Relaxed structures: Fm-3m Pt(100) on Fm-3m PbS(100)

5 cells of Pt(100) on 2 of PbS(100), with [031] along [001]; the film is strained by −4.5% and −4.5% in the plane and +6.0% along its normal. The learned potential PET-MAD placed the film on the substrate, for up to three pairs of terminations. DFT then relaxed up to 6 Å on each side of the interface, with the rest of the substrate held and the rest of the film rigid, and the same atoms of each slab alone.

The interface (Pb16Pt30S16), relaxed in r2SCAN+rVV10:
62
Lattice="4.2033 4.2033 0 -4.2033 4.2033 0 0 0 48" pbc="T T F"
S 0.006 0.008 7.3
Pb -2.097 2.104 7.254
S 0.006 4.211 7.3
Pb -2.097 6.307 7.254
S -2.096 2.099 10.031
S -2.096 6.302 10.031
Pb -4.201 4.201 10.075
Pb 0.003 4.201 10.075
S 0 0 13.184
Pb -2.102 2.102 13.184
Pb 2.102 2.102 13.184
S 0 4.203 13.184
Pb 0 0 16.156
S -2.102 2.102 16.156
S 2.102 2.102 16.156
Pb 0 4.203 16.156
S 0 0 19.128
Pb -2.102 2.102 19.128
Pb 2.102 2.102 19.128
S 0 4.203 19.128
Pb 0 0 22.101
S -2.102 2.102 22.101
S 2.102 2.102 22.101
Pb 0 4.203 22.101
S 0.024 0.099 24.917
S 0 4.292 24.917
Pb -2.082 6.21 24.954
Pb 2.125 6.215 24.95
Pb 0.095 6.715 27.93
Pb 0.087 2.529 28.023
S -2.047 4.596 28.371
S 2.209 4.589 28.375
Pt -1.621 1.702 30.306
Pt 1.786 3.303 30.316
Pt -0.715 4.206 30.285
Pt -3.323 5.008 30.308
Pt 0.083 6.707 30.61
Pt 0.086 2.503 32.369
Pt -2.406 3.337 32.515
Pt 3.454 4.211 32.522
Pt 0.919 4.997 32.518
Pt -1.623 5.867 32.521
Pt -1.584 1.659 34.568
Pt 1.758 3.345 34.57
Pt -0.756 4.171 34.569
Pt -3.273 5.035 34.569
Pt 0.088 6.705 34.596
Pt 0.087 2.501 36.658
Pt -2.435 3.341 36.658
Pt 3.449 4.182 36.658
Pt 0.927 5.023 36.658
Pt -1.595 5.864 36.658
Pt -1.597 1.659 38.738
Pt 1.766 3.34 38.738
Pt -0.756 4.181 38.738
Pt -3.278 5.021 38.738
Pt 0.085 6.703 38.738
Pt 0.084 2.5 40.776
Pt -2.438 3.34 40.776
Pt 3.447 4.181 40.776
Pt 0.925 5.022 40.776
Pt -1.597 5.862 40.776

The strained slab of Fm-3m Pt(100) alone (Pt30), relaxed in r2SCAN+rVV10:
30
Lattice="4.2033 4.2033 0 -4.2033 4.2033 0 0 0 24" pbc="T T F"
Pt -1.59 1.665 6.828
Pt 1.773 3.346 6.828
Pt -0.749 4.187 6.828
Pt -3.271 5.027 6.828
Pt 0.091 6.709 6.828
Pt 0.092 2.505 8.866
Pt -2.43 3.346 8.867
Pt 3.455 4.186 8.867
Pt 0.933 5.027 8.867
Pt -1.589 5.868 8.867
Pt -1.588 1.663 10.946
Pt 1.775 3.345 10.946
Pt -0.747 4.185 10.946
Pt -3.269 5.026 10.946
Pt 0.093 6.707 10.946
Pt 0.094 2.503 13.034
Pt -2.428 3.343 13.034
Pt 3.457 4.184 13.034
Pt 0.935 5.025 13.034
Pt -1.587 5.865 13.034
Pt -1.589 1.66 15.114
Pt 1.774 3.342 15.114
Pt -0.749 4.182 15.114
Pt -3.271 5.023 15.114
Pt 0.092 6.704 15.114
Pt 0.092 2.501 17.151
Pt -2.43 3.342 17.151
Pt 3.454 4.183 17.151
Pt 0.932 5.023 17.151
Pt -1.59 5.864 17.151
